Relaxed structures from a DFT study of N on Se's site in free-standing monolayer WSSe (Janus 2H)

They can include metastable forms and reference structures, such as a clean host or a free molecule. Learned potentials proposed many of the starting structures, and made any amorphous part.

A slab (NS36Se35W36, net moment 1 μB), relaxed in rev-vdW-DF2:
108
Lattice="19.4273 0 0 -9.7137 16.8245 0 0 0 19" pbc="T T F"
Se 6.449 1.868 7.734
Se 9.714 1.87 7.718
Se 12.979 1.868 7.734
Se 4.83 4.658 7.744
Se 8.086 4.67 7.717
Se 11.341 4.67 7.717
Se 14.597 4.658 7.744
Se 0 7.45 7.746
Se -3.223 7.455 7.734
Se 3.223 7.455 7.735
Se 6.468 7.472 7.717
Se 9.714 7.478 7.712
Se 12.959 7.472 7.717
Se -4.857 10.282 7.719
Se -1.618 10.273 7.724
Se 1.618 10.273 7.724
Se 4.857 10.282 7.719
Se 8.096 10.291 7.717
Se 11.331 10.291 7.717
Se -6.488 13.11 7.734
Se -3.245 13.091 7.723
Se 0 13.086 7.719
Se 3.245 13.091 7.724
Se 6.488 13.11 7.734
Se 9.714 13.116 7.744
Se -4.881 15.904 7.746
Se -1.627 15.893 7.724
Se 1.627 15.893 7.724
Se 4.881 15.904 7.746
Se 3.152 1.871 7.8
Se 16.276 1.87 7.8
Se -1.577 4.598 7.8
Se 1.577 4.599 7.8
Se -8.139 15.964 7.8
Se 8.138 15.964 7.8
N 0 1.869 8.585
W 6.472 -0.001 9.448
W 9.714 0.001 9.434
W 12.956 -0.001 9.448
W 8.091 2.803 9.434
W 11.337 2.803 9.434
W 6.47 5.605 9.437
W 9.714 5.607 9.426
W 12.957 5.605 9.437
W -4.854 8.409 9.434
W -1.616 8.41 9.448
W 1.616 8.409 9.448
W 4.853 8.409 9.434
W 8.093 8.413 9.426
W 11.334 8.413 9.426
W -6.477 11.221 9.434
W -3.238 11.216 9.434
W 0 11.216 9.435
W 3.239 11.216 9.434
W 6.477 11.221 9.434
W 9.714 11.223 9.437
W -4.858 14.025 9.448
W -1.619 14.02 9.435
W 1.619 14.021 9.435
W 4.858 14.025 9.448
W 3.238 0 9.498
W 16.189 0 9.498
W 4.844 2.8 9.469
W 14.584 2.8 9.468
W -3.227 5.599 9.468
W 0 5.608 9.498
W 3.227 5.599 9.469
W -8.098 14.034 9.469
W 8.098 14.034 9.469
W 0 0.117 9.564
W -1.518 2.746 9.564
W 1.518 2.746 9.564
S 3.247 1.87 11.036
S 6.483 1.868 10.987
S 9.714 1.871 10.973
S 12.944 1.868 10.987
S 16.18 1.87 11.036
S -1.624 4.682 11.036
S 1.624 4.681 11.036
S 4.863 4.677 10.995
S 8.097 4.674 10.972
S 11.33 4.674 10.972
S 14.565 4.677 10.995
S -3.241 7.485 10.987
S 0 7.499 11.008
S 3.241 7.485 10.987
S 6.478 7.479 10.972
S 9.714 7.478 10.966
S 12.95 7.479 10.972
S -4.858 10.281 10.973
S -1.62 10.288 10.979
S 1.62 10.288 10.979
S 4.858 10.281 10.973
S 8.094 10.279 10.972
S 11.333 10.279 10.972
S -6.471 13.08 10.987
S -3.233 13.082 10.979
S 0 13.086 10.975
S 3.233 13.082 10.979
S 6.471 13.08 10.987
S 9.714 13.079 10.995
S -8.09 15.881 11.036
S -4.838 15.879 11.008
S -1.613 15.888 10.979
S 1.613 15.888 10.979
S 4.838 15.879 11.008
S 8.09 15.881 11.036
S 0 1.869 11.288

A slab (NS36Se35W36, charge -1), relaxed in rev-vdW-DF2:
108
Lattice="19.4273 0 0 -9.7137 16.8245 0 0 0 19" pbc="T T F"
Se 6.443 1.869 7.741
Se 9.714 1.869 7.729
Se 12.985 1.869 7.74
Se 4.832 4.659 7.746
Se 8.086 4.669 7.725
Se 11.341 4.669 7.724
Se 14.596 4.659 7.746
Se -3.221 7.449 7.74
Se 3.222 7.449 7.741
Se 6.467 7.473 7.725
Se 9.714 7.478 7.719
Se 12.961 7.473 7.724
Se -4.856 10.282 7.729
Se -1.617 10.27 7.735
Se 1.618 10.27 7.735
Se 4.856 10.282 7.729
Se 8.095 10.292 7.725
Se 11.333 10.292 7.725
Se -6.492 13.115 7.741
Se -3.247 13.093 7.735
Se 0 13.086 7.731
Se 3.248 13.093 7.735
Se 6.492 13.115 7.74
Se 9.714 13.115 7.746
Se -1.63 15.895 7.735
Se 1.63 15.895 7.735
Se 3.141 1.878 7.797
Se 16.287 1.878 7.797
Se -1.577 4.586 7.797
Se 1.578 4.586 7.797
Se 0 7.438 7.756
Se -4.891 15.91 7.756
Se 4.891 15.91 7.756
Se -8.15 15.97 7.797
Se 8.15 15.97 7.797
N 0 1.87 8.524
W 9.714 0 9.443
W 8.088 2.801 9.441
W 11.34 2.801 9.441
W 6.471 5.605 9.443
W 9.714 5.606 9.433
W 12.957 5.605 9.442
W -4.85 8.408 9.441
W 4.85 8.408 9.441
W 8.093 8.414 9.433
W 11.335 8.414 9.433
W -6.476 11.225 9.441
W -3.238 11.217 9.443
W 0 11.215 9.444
W 3.238 11.216 9.443
W 6.477 11.225 9.441
W 9.714 11.223 9.443
W -1.62 14.021 9.445
W 1.621 14.021 9.444
W 3.227 0.006 9.501
W 6.467 0.001 9.457
W 12.961 0.001 9.456
W 16.2 0.006 9.501
W 4.84 2.806 9.47
W 14.587 2.806 9.47
W -3.231 5.593 9.47
W 0.001 5.596 9.501
W 3.232 5.593 9.47
W -1.615 8.404 9.456
W 1.615 8.404 9.456
W -8.104 14.034 9.47
W -4.862 14.028 9.456
W 4.863 14.028 9.456
W 8.105 14.034 9.47
W 0 0.132 9.56
W -1.505 2.739 9.56
W 1.505 2.738 9.56
S 3.237 1.878 11.04
S 6.476 1.871 10.996
S 9.714 1.871 10.98
S 12.952 1.871 10.995
S 16.19 1.877 11.04
S -1.625 4.669 11.04
S 1.626 4.669 11.04
S 4.864 4.677 11.001
S 8.097 4.674 10.977
S 11.331 4.674 10.977
S 14.564 4.677 11.001
S -3.239 7.477 10.995
S 0 7.487 11.013
S 3.24 7.477 10.995
S 6.477 7.479 10.977
S 9.714 7.478 10.971
S 12.951 7.479 10.977
S -4.858 10.281 10.98
S -1.62 10.284 10.986
S 1.62 10.284 10.986
S 4.859 10.281 10.98
S 8.094 10.281 10.977
S 11.334 10.28 10.977
S -6.477 13.085 10.995
S -3.237 13.084 10.987
S 0 13.086 10.984
S 3.237 13.084 10.986
S 6.478 13.085 10.995
S 9.714 13.078 11.001
S -8.102 15.887 11.04
S -4.849 15.886 11.014
S -1.617 15.89 10.987
S 1.617 15.89 10.986
S 4.849 15.886 11.013
S 8.102 15.886 11.04
S 0 1.87 11.281
